Relaxed structures from a DFT study of these cases:
- the reaction MoCl5 → MoCl4* + Cl* at a full inhibitor layer of 3-hexyne (bound by hexyne → C6H9* + ½ H2; 3.3 per nm²), less one molecule per cell, on bare Mo(110)
- MoCl5 adsorbed on a full inhibitor layer of 3-hexyne (bound by hexyne → C6H9* + ½ H2; 3.3 per nm²), less one molecule per cell, on bare Mo(110)
- MoCl5 adsorbed on a full inhibitor layer of 3-hexyne (bound by hexyne → C6H9* + ½ H2; 3.3 per nm²) on bare Mo(110)
- the reaction MoCl5 → MoCl4* + Cl* at a full inhibitor layer of 3-hexyne (bound by hexyne → C6H9* + ½ H2; 3.3 per nm²) on bare Mo(110)

They can include metastable forms and reference structures, such as a clean host or a free molecule. Learned potentials proposed many of the starting structures, and made any amorphous part.

A slab (C30Cl5H45Mo89, net moment 1.9 μB), relaxed in r2SCAN+rVV10 with the first 44 atoms held:
169
Lattice="12.9631 0 0 -6.1003 11.8623 0 0 0 27.5" pbc="T T F"
Mo 6.482 0 6
Mo 9.15 0.539 6
Mo 11.819 1.078 6
Mo 1.525 1.618 6
Mo 4.194 2.157 6
Mo 6.863 2.696 6
Mo 9.532 3.235 6
Mo -0.762 3.774 6
Mo 1.906 4.314 6
Mo 4.575 4.853 6
Mo 7.244 5.392 6
Mo -3.05 5.931 6
Mo -0.381 6.47 6
Mo 2.288 7.01 6
Mo 4.957 7.549 6
Mo 7.625 8.088 6
Mo -2.669 8.627 6
Mo 0 9.166 6
Mo 2.669 9.706 6
Mo 5.338 10.245 6
Mo -4.957 10.784 6
Mo -2.288 11.323 6
Mo 0 0 8.223
Mo 2.669 0.539 8.223
Mo 5.338 1.078 8.223
Mo 8.007 1.618 8.223
Mo 10.676 2.157 8.223
Mo 0.381 2.696 8.223
Mo 3.05 3.235 8.223
Mo 5.719 3.774 8.223
Mo 8.388 4.314 8.223
Mo -1.906 4.853 8.223
Mo 0.763 5.392 8.223
Mo 3.431 5.931 8.223
Mo 6.1 6.47 8.223
Mo 8.769 7.01 8.223
Mo -1.525 7.549 8.223
Mo 1.144 8.088 8.223
Mo 3.813 8.627 8.223
Mo 6.482 9.166 8.223
Mo -3.813 9.706 8.223
Mo -1.144 10.245 8.223
Mo 1.525 10.784 8.223
Mo 4.194 11.323 8.223
Mo 9.142 0.515 10.446
Mo 11.823 1.063 10.412
Mo 6.863 2.704 10.414
Mo 1.897 4.331 10.424
Mo -0.385 6.461 10.442
Mo 7.625 8.061 10.44
Mo -2.708 8.644 10.398
Mo 0.042 9.19 10.428
Mo 6.494 0.011 10.461
Mo 1.519 1.619 10.483
Mo 4.186 2.162 10.453
Mo 9.531 3.228 10.47
Mo -0.747 3.763 10.469
Mo 4.566 4.857 10.478
Mo 7.236 5.409 10.476
Mo 9.909 5.922 10.478
Mo 2.273 7.011 10.465
Mo 4.951 7.546 10.493
Mo 2.687 9.703 10.469
Mo 5.355 10.246 10.488
Mo -4.955 10.788 10.497
Mo -2.283 11.357 10.451
Mo -1.523 7.689 12.46
Mo -3.854 9.68 12.537
Mo -1.224 10.183 12.543
Mo 8.044 1.584 12.644
Mo 10.707 2.148 12.611
Mo 0.375 2.696 12.594
Mo 3.028 3.193 12.644
Mo 5.733 3.746 12.619
Mo 8.39 4.249 12.643
Mo 1.222 8.131 12.65
Mo 6.496 9.114 12.641
Mo 4.216 11.293 12.629
Mo 0.074 0.029 12.725
Mo 2.788 0.508 12.745
Mo 5.405 1.137 12.65
Mo 0.653 5.502 12.692
Mo 3.463 5.919 12.655
Mo 6.12 6.43 12.675
Mo 8.819 6.966 12.701
Mo 3.797 8.64 12.673
Mo -1.97 4.803 12.781
Mo 1.418 10.779 12.802
C -0.94 6.334 14.014
C 9.072 2.695 14.129
C 4.047 4.339 14.148
C -2.368 6.519 14.073
C 5.096 5.287 14.227
C 4.878 9.693 14.22
C 5.723 10.825 14.152
C -0.258 11.433 14.16
C -1.658 11.674 14.166
C 10.101 3.633 14.327
C 0.361 6.661 14.593
H 0.535 7.785 14.563
C 8.328 1.752 14.903
C 3.457 3.242 14.868
H 8.687 7.211 14.863
C 0.759 10.816 14.957
C 6.678 11.47 14.989
H 2.605 0.407 15.111
H 4.2 2.547 15.248
H 1.42 3.856 15.206
C -3.243 6.922 15.229
H 1.588 11.478 15.196
H 12.509 0.605 15.328
H 8.95 0.97 15.341
H 6.589 2.959 15.319
H -2.357 8.864 15.271
H 6.177 6.718 15.41
H 3.618 8.407 15.391
C -2.573 11.697 15.369
C 5.709 5.729 15.546
H 7.926 9.786 15.531
H -2.935 10.684 15.538
C 4.427 9.138 15.561
H -0.654 2.597 15.699
C 2.217 3.31 15.716
C 7.208 2.199 15.804
C 10.543 3.834 15.771
H 6.543 5.064 15.793
H -0.379 9.2 15.821
H 1.849 2.302 15.928
H -1.84 4.75 15.872
H 9.506 6.077 15.888
C 0.752 6.231 15.992
C -2.669 8.101 15.991
H 5.25 8.562 15.997
C 0.508 9.793 16.028
C 7.432 10.646 15.996
H 6.565 1.362 16.08
H 1.835 6.177 16.108
H 1.361 9.118 16.131
H 3.144 10.785 16.129
H 10.857 1.73 16.23
H 0.334 5.254 16.23
C 11.39 2.681 16.288
H 9.658 3.944 16.409
H 3.874 6.395 16.498
H -4.787 11.227 16.536
H -1.797 7.783 16.563
C 3.957 10.195 16.551
C 4.071 0.353 16.698
H 4.365 1.4 16.674
H 7.6 2.635 16.731
H 2.394 3.807 16.678
C 4.739 5.767 16.718
H 0.364 6.933 16.738
H -3.381 8.533 16.692
H 6.754 10.244 16.754
H 4.763 10.882 16.81
H 4.384 4.761 16.945
H 0.371 10.267 17.006
H -1.164 11.629 17.003
H -1.302 2.856 17.331
H 3.311 0.235 17.473
H 3.599 9.731 17.472
H 5.241 6.152 17.604
Cl 7.383 7.793 17.963
Cl 7.898 4.636 18.462
Cl -2.025 5.815 18.579
Mo 8.925 6.667 19.24
Cl -2.99 8.733 19.684
Cl 8.355 6.28 21.358

A slab (C30Cl5H45Mo89, net moment 1.9 μB), relaxed in r2SCAN+rVV10 with the first 44 atoms held:
169
Lattice="12.9631 0 0 -6.1003 11.8623 0 0 0 27.5" pbc="T T F"
Mo 6.482 0 6
Mo 9.15 0.539 6
Mo 11.819 1.078 6
Mo 1.525 1.618 6
Mo 4.194 2.157 6
Mo 6.863 2.696 6
Mo 9.532 3.235 6
Mo -0.762 3.774 6
Mo 1.906 4.314 6
Mo 4.575 4.853 6
Mo 7.244 5.392 6
Mo -3.05 5.931 6
Mo -0.381 6.47 6
Mo 2.288 7.01 6
Mo 4.957 7.549 6
Mo 7.625 8.088 6
Mo -2.669 8.627 6
Mo 0 9.166 6
Mo 2.669 9.706 6
Mo 5.338 10.245 6
Mo -4.957 10.784 6
Mo -2.288 11.323 6
Mo 0 0 8.223
Mo 2.669 0.539 8.223
Mo 5.338 1.078 8.223
Mo 8.007 1.618 8.223
Mo 10.676 2.157 8.223
Mo 0.381 2.696 8.223
Mo 3.05 3.235 8.223
Mo 5.719 3.774 8.223
Mo 8.388 4.314 8.223
Mo -1.906 4.853 8.223
Mo 0.763 5.392 8.223
Mo 3.431 5.931 8.223
Mo 6.1 6.47 8.223
Mo 8.769 7.01 8.223
Mo -1.525 7.549 8.223
Mo 1.144 8.088 8.223
Mo 3.813 8.627 8.223
Mo 6.482 9.166 8.223
Mo -3.813 9.706 8.223
Mo -1.144 10.245 8.223
Mo 1.525 10.784 8.223
Mo 4.194 11.323 8.223
Mo 9.142 0.515 10.445
Mo 11.823 1.063 10.412
Mo 6.862 2.704 10.413
Mo 1.896 4.331 10.424
Mo -0.384 6.46 10.442
Mo 7.624 8.061 10.441
Mo -2.709 8.643 10.396
Mo 0.041 9.189 10.426
Mo 6.493 0.011 10.459
Mo 1.519 1.62 10.482
Mo 4.187 2.161 10.452
Mo 9.531 3.228 10.47
Mo -0.747 3.763 10.468
Mo 4.565 4.857 10.477
Mo 7.236 5.409 10.477
Mo 9.908 5.921 10.477
Mo 2.272 7.011 10.465
Mo 4.951 7.546 10.492
Mo 2.686 9.702 10.468
Mo 5.354 10.246 10.487
Mo -4.955 10.787 10.495
Mo -2.284 11.356 10.451
Mo -1.524 7.689 12.457
Mo -3.855 9.682 12.536
Mo -1.225 10.183 12.54
Mo 5.404 1.135 12.65
Mo 8.042 1.585 12.642
Mo 10.707 2.15 12.609
Mo 0.373 2.698 12.594
Mo 3.027 3.193 12.642
Mo 5.733 3.747 12.62
Mo 8.388 4.248 12.645
Mo 6.494 9.117 12.641
Mo 4.212 11.291 12.626
Mo 0.072 0.029 12.723
Mo 2.784 0.508 12.743
Mo 0.65 5.504 12.692
Mo 3.462 5.919 12.655
Mo 6.118 6.429 12.676
Mo 8.817 6.967 12.699
Mo 1.221 8.132 12.651
Mo 3.797 8.639 12.672
Mo -1.972 4.803 12.781
Mo 1.418 10.777 12.797
C -0.945 6.333 14.013
C 9.078 2.688 14.129
C 4.042 4.338 14.147
C -2.373 6.523 14.069
C 5.721 10.828 14.15
C 5.091 5.285 14.226
C 4.875 9.696 14.22
C -0.26 11.434 14.159
C -1.66 11.669 14.164
C 10.098 3.635 14.329
C 0.354 6.666 14.594
H 0.522 7.79 14.567
C 8.336 1.741 14.902
C 3.45 3.242 14.867
H 8.684 7.223 14.855
C 0.756 10.81 14.949
C 6.663 11.489 14.989
H 2.607 0.426 15.098
H 4.189 2.545 15.249
H 1.416 3.868 15.2
C -3.247 6.932 15.223
H 1.603 11.461 15.163
H 12.479 0.622 15.317
H 8.961 0.955 15.328
H 6.609 2.956 15.35
H -2.348 8.868 15.259
H 6.175 6.715 15.411
H 3.632 8.401 15.4
C -2.582 11.7 15.36
C 5.7 5.728 15.547
H -2.961 10.693 15.526
C 4.432 9.142 15.564
H 7.908 9.814 15.559
H -0.667 2.603 15.737
C 2.206 3.312 15.71
C 7.225 2.182 15.817
C 10.531 3.845 15.774
H 6.531 5.06 15.801
H 1.829 2.305 15.912
H -1.849 4.758 15.873
H 9.498 6.09 15.885
H -0.392 9.227 15.862
C 0.743 6.234 15.994
C -2.67 8.112 15.981
H 5.265 8.578 15.999
C 0.511 9.806 16.038
C 7.42 10.685 16.008
H 6.577 1.345 16.082
H 1.826 6.18 16.112
H 1.353 9.116 16.131
H 0.325 5.256 16.229
H 3.112 10.754 16.15
H 10.834 1.743 16.255
C 11.368 2.694 16.311
H 9.641 3.964 16.404
H 3.865 6.407 16.488
H -4.795 11.275 16.533
H -1.805 7.79 16.562
C 3.955 10.196 16.555
C 4.063 0.347 16.693
H 4.426 1.371 16.654
H 7.626 2.598 16.749
H 2.382 3.8 16.677
C 4.725 5.774 16.714
H 0.353 6.935 16.74
H -3.384 8.553 16.675
H 6.745 10.3 16.779
H 4.744 10.912 16.784
H 4.363 4.771 16.942
H 0.408 10.298 17.012
H -1.221 11.573 17.029
H -1.338 2.877 17.357
H 3.28 0.295 17.452
H 3.638 9.73 17.489
H 5.225 6.159 17.602
Cl 7.369 7.809 17.936
Cl 7.887 4.655 18.445
Cl -2.039 5.831 18.587
Mo 8.905 6.689 19.226
Cl -3.013 8.758 19.665
Cl 8.318 6.312 21.34

A slab (C30H45Mo88), relaxed in r2SCAN+rVV10 with the first 44 atoms held:
163
Lattice="12.9631 0 0 -6.1003 11.8623 0 0 0 25" pbc="T T F"
Mo 6.482 0 6
Mo 9.15 0.539 6
Mo 11.819 1.078 6
Mo 1.525 1.618 6
Mo 4.194 2.157 6
Mo 6.863 2.696 6
Mo 9.532 3.235 6
Mo -0.762 3.774 6
Mo 1.906 4.314 6
Mo 4.575 4.853 6
Mo 7.244 5.392 6
Mo -3.05 5.931 6
Mo -0.381 6.47 6
Mo 2.288 7.01 6
Mo 4.957 7.549 6
Mo 7.625 8.088 6
Mo -2.669 8.627 6
Mo 0 9.166 6
Mo 2.669 9.706 6
Mo 5.338 10.245 6
Mo -4.957 10.784 6
Mo -2.288 11.323 6
Mo 0 0 8.223
Mo 2.669 0.539 8.223
Mo 5.338 1.078 8.223
Mo 8.007 1.618 8.223
Mo 10.676 2.157 8.223
Mo 0.381 2.696 8.223
Mo 3.05 3.235 8.223
Mo 5.719 3.774 8.223
Mo 8.388 4.314 8.223
Mo -1.906 4.853 8.223
Mo 0.763 5.392 8.223
Mo 3.431 5.931 8.223
Mo 6.1 6.47 8.223
Mo 8.769 7.01 8.223
Mo -1.525 7.549 8.223
Mo 1.144 8.088 8.223
Mo 3.813 8.627 8.223
Mo 6.482 9.166 8.223
Mo -3.813 9.706 8.223
Mo -1.144 10.245 8.223
Mo 1.525 10.784 8.223
Mo 4.194 11.323 8.223
Mo 11.825 1.061 10.407
Mo 6.864 2.708 10.417
Mo 1.897 4.329 10.426
Mo -0.388 6.458 10.45
Mo 7.626 8.061 10.437
Mo -2.705 8.642 10.4
Mo 0.036 9.188 10.429
Mo 6.495 0.013 10.46
Mo 9.143 0.519 10.45
Mo 1.52 1.62 10.485
Mo 4.191 2.165 10.454
Mo 9.529 3.229 10.471
Mo -0.747 3.764 10.467
Mo 4.563 4.856 10.475
Mo 7.236 5.405 10.48
Mo 9.908 5.923 10.482
Mo 2.266 7.011 10.459
Mo 4.949 7.546 10.485
Mo 2.684 9.703 10.465
Mo 5.353 10.249 10.487
Mo -4.957 10.786 10.493
Mo -2.283 11.356 10.452
Mo -1.533 7.69 12.487
Mo -3.852 9.682 12.536
Mo -1.23 10.182 12.543
Mo 10.727 2.149 12.602
Mo 0.379 2.695 12.59
Mo 5.736 3.752 12.632
Mo 3.452 5.92 12.635
Mo 1.223 8.13 12.646
Mo 6.492 9.109 12.636
Mo 4.225 11.285 12.625
Mo 0.086 0.02 12.737
Mo 2.791 0.504 12.732
Mo 5.409 1.142 12.652
Mo 8.058 1.578 12.657
Mo 3.027 3.195 12.661
Mo 8.396 4.231 12.662
Mo 0.645 5.502 12.703
Mo 6.128 6.435 12.662
Mo 8.821 6.966 12.684
Mo 3.796 8.637 12.663
Mo -1.968 4.805 12.787
Mo 1.423 10.765 12.786
C -0.944 6.315 14.046
C 9.11 2.666 14.141
C 4.062 4.34 14.14
C -2.37 6.526 14.1
C 5.74 10.801 14.147
C -0.246 11.436 14.149
C 5.054 5.348 14.205
C 4.859 9.695 14.229
C -1.647 11.679 14.17
C 10.135 3.612 14.341
C 0.371 6.675 14.59
H 0.509 7.801 14.553
C 8.443 1.643 14.9
C 3.48 3.25 14.882
H 8.683 7.171 14.898
C 0.758 10.767 14.923
C 6.714 11.425 14.99
H 1.637 11.38 15.127
H 2.637 0.387 15.165
H 4.23 2.542 15.22
H 9.129 0.879 15.269
H 1.478 3.877 15.341
C -3.282 6.808 15.269
H 6.118 6.867 15.269
H 12.551 0.544 15.371
H 6.598 2.621 15.434
C -2.533 11.69 15.396
C 5.504 5.981 15.508
H 3.613 8.455 15.471
H -5 9.724 15.479
H -0.578 2.584 15.612
C 4.422 9.191 15.599
H -2.873 10.67 15.577
H -2.498 8.762 15.7
C 2.305 3.349 15.815
C 10.605 3.783 15.786
H 9.431 5.884 15.793
H -0.427 9.206 15.827
C 7.352 1.976 15.885
H -1.806 4.716 15.899
H 7.2 4.725 15.944
C 0.819 6.266 15.979
H 4.616 6.371 16.02
H 5.255 8.638 16.042
C 0.484 9.774 16.015
C 7.466 10.565 15.976
H 1.951 2.349 16.08
H 1.91 6.23 16.054
H 1.313 9.071 16.118
H 6.855 1.071 16.235
H 10.976 1.683 16.189
C 11.497 2.641 16.247
H 0.43 5.282 16.239
C -2.754 7.85 16.241
H 3.104 10.81 16.184
H 9.726 3.837 16.44
C 6.297 5.084 16.442
H -4.749 11.135 16.525
H 4.527 1.383 16.613
C 3.974 10.279 16.566
C 4.148 0.367 16.702
H 2.553 3.875 16.749
H 5.711 4.215 16.747
H 0.453 6.973 16.733
H -1.85 7.482 16.732
H 6.785 10.139 16.725
H 4.764 11.014 16.727
H 7.751 2.492 16.769
H -3.493 8.092 17.008
H 0.376 10.271 16.988
H -1.135 11.598 17.044
H -1.14 2.792 17.28
H 6.59 5.632 17.341
H 3.375 0.363 17.475
H 3.704 9.847 17.533

A slab (C30H45Mo88), relaxed in r2SCAN+rVV10 with the first 44 atoms held:
163
Lattice="12.9631 0 0 -6.1003 11.8623 0 0 0 25" pbc="T T F"
Mo 6.482 0 6
Mo 9.15 0.539 6
Mo 11.819 1.078 6
Mo 1.525 1.618 6
Mo 4.194 2.157 6
Mo 6.863 2.696 6
Mo 9.532 3.235 6
Mo -0.762 3.774 6
Mo 1.906 4.314 6
Mo 4.575 4.853 6
Mo 7.244 5.392 6
Mo -3.05 5.931 6
Mo -0.381 6.47 6
Mo 2.288 7.01 6
Mo 4.957 7.549 6
Mo 7.625 8.088 6
Mo -2.669 8.627 6
Mo 0 9.166 6
Mo 2.669 9.706 6
Mo 5.338 10.245 6
Mo -4.957 10.784 6
Mo -2.288 11.323 6
Mo 0 0 8.223
Mo 2.669 0.539 8.223
Mo 5.338 1.078 8.223
Mo 8.007 1.618 8.223
Mo 10.676 2.157 8.223
Mo 0.381 2.696 8.223
Mo 3.05 3.235 8.223
Mo 5.719 3.774 8.223
Mo 8.388 4.314 8.223
Mo -1.906 4.853 8.223
Mo 0.763 5.392 8.223
Mo 3.431 5.931 8.223
Mo 6.1 6.47 8.223
Mo 8.769 7.01 8.223
Mo -1.525 7.549 8.223
Mo 1.144 8.088 8.223
Mo 3.813 8.627 8.223
Mo 6.482 9.166 8.223
Mo -3.813 9.706 8.223
Mo -1.144 10.245 8.223
Mo 1.525 10.784 8.223
Mo 4.194 11.323 8.223
Mo 11.822 1.061 10.411
Mo 6.866 2.702 10.415
Mo 1.898 4.333 10.425
Mo -0.387 6.46 10.448
Mo 7.627 8.062 10.435
Mo -2.704 8.644 10.401
Mo 0.039 9.189 10.432
Mo 6.493 0.012 10.464
Mo 9.142 0.515 10.453
Mo 1.517 1.62 10.485
Mo 4.187 2.165 10.453
Mo 9.531 3.227 10.469
Mo -0.746 3.763 10.468
Mo 4.564 4.856 10.473
Mo 7.237 5.406 10.471
Mo 9.912 5.924 10.477
Mo 2.269 7.01 10.465
Mo 4.95 7.547 10.485
Mo 2.685 9.704 10.467
Mo 5.354 10.249 10.487
Mo -4.958 10.787 10.494
Mo -2.284 11.358 10.452
Mo -1.531 7.691 12.487
Mo -3.852 9.68 12.535
Mo -1.227 10.185 12.549
Mo 10.714 2.145 12.61
Mo 0.379 2.693 12.588
Mo 5.733 3.752 12.615
Mo 8.394 4.249 12.64
Mo 1.222 8.128 12.645
Mo 6.496 9.105 12.634
Mo 4.224 11.29 12.636
Mo 0.082 0.017 12.74
Mo 2.79 0.504 12.731
Mo 5.404 1.145 12.654
Mo 8.048 1.589 12.663
Mo 3.033 3.2 12.658
Mo 0.651 5.495 12.698
Mo 3.465 5.921 12.653
Mo 6.127 6.432 12.657
Mo 8.819 6.964 12.681
Mo 3.793 8.638 12.661
Mo -1.962 4.807 12.777
Mo 1.417 10.78 12.809
C -0.942 6.321 14.039
C 9.089 2.702 14.134
C -2.369 6.521 14.097
C 4.06 4.352 14.155
C 5.109 5.303 14.225
C 4.872 9.678 14.215
C 5.739 10.795 14.153
C -0.261 11.444 14.151
C -1.666 11.682 14.165
C 10.133 3.625 14.332
C 0.375 6.647 14.593
H 0.549 7.768 14.559
C 8.334 1.764 14.914
C 3.485 3.245 14.877
H 8.689 7.182 14.891
C 0.748 10.828 14.967
C 6.722 11.398 14.998
H 2.597 0.308 15.169
H 4.24 2.551 15.235
H 6.624 3.006 15.337
H 1.456 3.843 15.264
C -3.287 6.793 15.264
H 1.53 11.507 15.293
H 12.573 0.515 15.395
H 8.946 0.974 15.353
H 6.209 6.731 15.385
H 3.585 8.423 15.389
H -4.97 9.699 15.441
C -2.546 11.658 15.397
C 5.741 5.746 15.539
H -0.595 2.565 15.592
C 4.41 9.134 15.558
H -2.836 10.621 15.574
H -0.415 9.162 15.697
C 7.231 2.24 15.826
C 2.264 3.302 15.757
C 10.6 3.781 15.78
H 6.574 5.071 15.762
H 9.405 5.861 15.762
H -2.489 8.729 15.756
H -1.801 4.707 15.905
H 1.905 2.29 15.965
C 0.794 6.223 15.986
H 5.22 8.542 15.997
C 0.448 9.761 15.986
C 7.472 10.511 15.963
H 6.569 1.42 16.107
H 10.944 1.669 16.138
H 1.879 6.159 16.075
H 1.302 9.091 16.115
H 3.155 10.802 16.106
C 11.476 2.619 16.224
H 0.378 5.248 16.236
C -2.755 7.803 16.266
H 9.721 3.835 16.433
H 3.931 6.431 16.52
C 3.959 10.208 16.54
H -4.761 11.069 16.548
C 4.109 0.355 16.705
H 4.303 1.424 16.667
H 2.455 3.795 16.722
C 4.796 5.802 16.732
H 0.435 6.938 16.737
H 6.786 10.043 16.68
H 7.633 2.669 16.756
H -1.857 7.416 16.753
H 4.776 10.887 16.785
H 4.434 4.804 16.98
H -3.498 8.028 17.035
H 0.241 10.193 16.974
H -1.061 11.718 16.972
H -1.166 2.743 17.262
H 3.39 0.177 17.509
H 3.591 9.761 17.466
H 5.305 6.208 17.609

A slab (C30Cl5H45Mo89, net moment 2.4 μB), relaxed in r2SCAN+rVV10 with the first 44 atoms held:
169
Lattice="12.9631 0 0 -6.1003 11.8623 0 0 0 27.5" pbc="T T F"
Mo 6.482 0 6
Mo 9.15 0.539 6
Mo 11.819 1.078 6
Mo 1.525 1.618 6
Mo 4.194 2.157 6
Mo 6.863 2.696 6
Mo 9.532 3.235 6
Mo -0.762 3.774 6
Mo 1.906 4.314 6
Mo 4.575 4.853 6
Mo 7.244 5.392 6
Mo -3.05 5.931 6
Mo -0.381 6.47 6
Mo 2.288 7.01 6
Mo 4.957 7.549 6
Mo 7.625 8.088 6
Mo -2.669 8.627 6
Mo 0 9.166 6
Mo 2.669 9.706 6
Mo 5.338 10.245 6
Mo -4.957 10.784 6
Mo -2.288 11.323 6
Mo 0 0 8.223
Mo 2.669 0.539 8.223
Mo 5.338 1.078 8.223
Mo 8.007 1.618 8.223
Mo 10.676 2.157 8.223
Mo 0.381 2.696 8.223
Mo 3.05 3.235 8.223
Mo 5.719 3.774 8.223
Mo 8.388 4.314 8.223
Mo -1.906 4.853 8.223
Mo 0.763 5.392 8.223
Mo 3.431 5.931 8.223
Mo 6.1 6.47 8.223
Mo 8.769 7.01 8.223
Mo -1.525 7.549 8.223
Mo 1.144 8.088 8.223
Mo 3.813 8.627 8.223
Mo 6.482 9.166 8.223
Mo -3.813 9.706 8.223
Mo -1.144 10.245 8.223
Mo 1.525 10.784 8.223
Mo 4.194 11.323 8.223
Mo 9.135 0.525 10.44
Mo 11.822 1.066 10.413
Mo 4.196 2.162 10.436
Mo 6.861 2.71 10.419
Mo 1.902 4.335 10.402
Mo -0.381 6.461 10.439
Mo 2.286 7.015 10.45
Mo -2.71 8.633 10.405
Mo 0.037 9.183 10.427
Mo -2.294 11.346 10.447
Mo 6.493 0.011 10.463
Mo 1.513 1.614 10.462
Mo 9.538 3.235 10.48
Mo -0.745 3.758 10.472
Mo 4.578 4.866 10.487
Mo 7.242 5.41 10.49
Mo -3.026 5.915 10.476
Mo 4.968 7.563 10.514
Mo 7.624 8.057 10.462
Mo 2.688 9.706 10.46
Mo 5.341 10.265 10.464
Mo -4.968 10.78 10.493
Mo -1.54 7.658 12.517
Mo -3.812 9.717 12.538
Mo -1.219 10.169 12.534
Mo 5.393 1.141 12.645
Mo 10.707 2.169 12.608
Mo 0.376 2.694 12.589
Mo 3.02 3.186 12.576
Mo 8.418 4.261 12.643
Mo 0.683 5.489 12.628
Mo 1.233 8.133 12.619
Mo 4.208 11.301 12.6
Mo 0.078 0.021 12.712
Mo 2.783 0.503 12.714
Mo 8.035 1.605 12.651
Mo 5.737 3.762 12.651
Mo 3.487 5.913 12.658
Mo 8.841 6.968 12.689
Mo 3.792 8.654 12.665
Mo 6.506 9.132 12.705
Mo -1.946 4.835 12.849
Mo 6.089 6.392 12.752
Mo 1.41 10.795 12.808
C 9.084 2.69 14.14
C 3.96 4.27 14.141
C -0.749 6.288 14.075
C -0.285 11.466 14.127
C -1.701 11.646 14.14
C 4.825 9.78 14.207
C 5.696 10.893 14.158
C -2.117 6.609 14.306
C 10.131 3.602 14.357
C 4.997 5.214 14.355
C 0.608 6.66 14.51
H 0.678 7.795 14.525
Cl 7.307 7.658 14.586
C 3.328 3.129 14.78
C 8.267 1.78 14.89
C 0.69 10.841 14.97
C 6.622 11.579 14.995
H 1.234 3.627 15.082
H 2.54 0.073 15.169
H 12.452 0.742 15.237
H 4.065 2.425 15.151
H 8.823 0.953 15.327
H 6.694 3.186 15.294
H 3.591 8.439 15.356
C -2.553 11.54 15.393
H 1.44 11.515 15.368
H -0.527 9.161 15.52
C 4.368 9.202 15.534
C 2.046 3.081 15.577
H 2.348 5.955 15.595
H -3.025 8.034 15.607
H -2.722 10.473 15.584
H 1.725 2.041 15.679
H -1.348 4.245 15.736
C -2.669 6.998 15.671
H -4.97 10.051 15.72
C 7.176 2.329 15.772
C 10.625 3.79 15.786
C 5.418 5.533 15.794
C 1.299 6.198 15.78
H 6.504 5.419 15.863
H 9.398 6.407 15.881
C 0.297 9.75 15.927
H 6.408 1.581 15.98
H 5.232 6.595 15.97
H 5.209 8.668 15.987
H 11.1 1.687 16.095
H 1.138 9.083 16.132
H 3.005 10.783 16.077
C 7.361 10.859 16.092
H 0.812 5.317 16.191
H 9.973 4.517 16.279
C 3.844 10.245 16.512
H 2.152 3.496 16.588
H 1.268 6.97 16.555
C 4.053 0.317 16.686
H 4.002 1.404 16.673
C 10.697 2.535 16.652
H 7.571 2.676 16.738
H -0.859 7.557 16.74
H -4.972 11.541 16.664
H 4.953 3.675 16.845
H 6.665 10.407 16.808
H 4.615 10.974 16.762
H 5.085 0.035 16.886
C 4.773 4.747 16.926
C -1.713 6.895 16.854
H -0.027 10.148 16.895
H 9.722 2.242 17.037
H 3.696 4.911 16.973
H -1.338 5.884 16.998
H 3.51 9.772 17.437
H 11.348 2.716 17.51
H -2.657 11.83 17.521
H -2.233 7.191 17.765
H 5.2 5.086 17.871
Cl 8.166 5.452 18.32
Cl -3.827 9.327 18.607
Cl 5.699 7.977 18.66
Mo 7.849 7.537 19.218
Cl 8.093 7.494 21.451
